Relaxed crystal structures

ZnFeInO4 (P4/mmm), relaxed in r2SCAN+U:
{"group": "P4/mmm", "cell": {"a": 3.844, "c": 13.385}, "sites": [["Zn", "2e", 0, 0.5, 0.5], ["Fe", "2g", 0, 0, 0.2711], ["In", "2h", 0.5, 0.5, 0.1456], ["O", "1c", 0.5, 0.5, 0], ["O", "1d", 0.5, 0.5, 0.5], ["O", "2g", 0, 0, 0.406], ["O", "4i", 0, 0.5, 0.2181]]}

ZnFeInO4 (P4122), relaxed in r2SCAN+U:
{"group": "P4_122", "cell": {"a": 6.154, "c": 8.654}, "sites": [["In", "4a", 0, 0.2609, 0], ["Fe", "4b", 0.5, 0.2623, 0], ["Zn", "4c", 0.2496, 0.2496, 0.375], ["O", "8d", 0.9752, 0.2627, 0.2501], ["O", "8d", 0.5083, 0.2635, 0.2352]]}

ZnFeInO4 (P21/c), relaxed in r2SCAN+U:
{"group": "P2_1/a", "cell": {"a": 5.75, "b": 6.642, "c": 8.907, "beta": 102.18}, "sites": [["In", "4e", 0.2528, 0.6252, 0.0063], ["Fe", "4e", 0.037, 0.6239, 0.3574], ["Zn", "4e", 0.0305, 0.1272, 0.3424], ["O", "4e", 0.9585, 0.6186, 0.1292], ["O", "4e", 0.9546, 0.1303, 0.1151], ["O", "4e", 0.3731, 0.6303, 0.3743], ["O", "4e", 0.3814, 0.1223, 0.394]]}

ZnFeInO4 (P-6m2), relaxed in r2SCAN+U:
{"group": "P-6m2", "cell": {"a": 3.322, "c": 17.392}, "sites": [["Fe", "1c", "1/3", "2/3", 0], ["O", "1a", 0, 0, 0], ["O", "2h", "1/3", "2/3", 0.1158], ["In", "2g", 0, 0, 0.1766], ["O", "2i", "2/3", "1/3", 0.238], ["Zn", "2i", "2/3", "1/3", 0.3505], ["O", "2g", 0, 0, 0.384], ["Fe", "1b", 0, 0, 0.5], ["O", "1f", "2/3", "1/3", 0.5]]}

ZnFeInO4 (Cm), relaxed in r2SCAN+U:
{"group": "Cm", "cell": {"a": 5.761, "b": 9.993, "c": 8.869, "beta": 102.41}, "sites": [["In", "2a", 0, 0, 0], ["In", "4b", 0.0049, 0.3333, 0.0025], ["Zn", "2a", 0.7844, 0, 0.3522], ["Fe", "4b", 0.7888, 0.3332, 0.3546], ["Fe", "2a", 0.2166, 0, 0.6466], ["Zn", "4b", 0.2218, 0.3337, 0.6532], ["O", "2a", 0.7067, 0, 0.1201], ["O", "4b", 0.7118, 0.3361, 0.1252], ["O", "2a", 0.2925, 0, 0.8724], ["O", "4b", 0.2979, 0.3314, 0.8818], ["O", "2a", 0.139, 0, 0.3784], ["O", "4b", 0.1219, 0.3271, 0.3722], ["O", "2a", 0.8788, 0, 0.6061], ["O", "4b", 0.8674, 0.3374, 0.6038]]}

ZnFeInO4 (C2/m), relaxed in r2SCAN+U:
{"group": "I2/m", "cell": {"a": 5.744, "b": 3.326, "c": 17.854, "beta": 102.9}, "sites": [["In", "4i", 0.0016, 0, 0.2529], ["Fe", "4i", 0.2133, 0, 0.0713], ["Zn", "4i", 0.7207, 0.5, 0.0787], ["O", "4i", 0.2826, 0, 0.1861], ["O", "4i", 0.8001, 0.5, 0.1917], ["O", "4i", 0.8692, 0, 0.0524], ["O", "4i", 0.3687, 0.5, 0.0635]]}

ZnFeInO4 (P21/c), relaxed in r2SCAN+U:
{"group": "P2_1/a", "cell": {"a": 5.733, "b": 6.624, "c": 8.765, "beta": 89.86}, "sites": [["In", "4e", 0.2488, 0.6252, 0.0039], ["Fe", "4e", 0.5844, 0.6241, 0.3576], ["Zn", "4e", 0.5824, 0.1267, 0.3428], ["O", "4e", 0.5806, 0.6195, 0.1295], ["O", "4e", 0.5847, 0.1292, 0.1161], ["O", "4e", 0.9146, 0.6304, 0.3762], ["O", "4e", 0.9168, 0.1222, 0.3942]]}
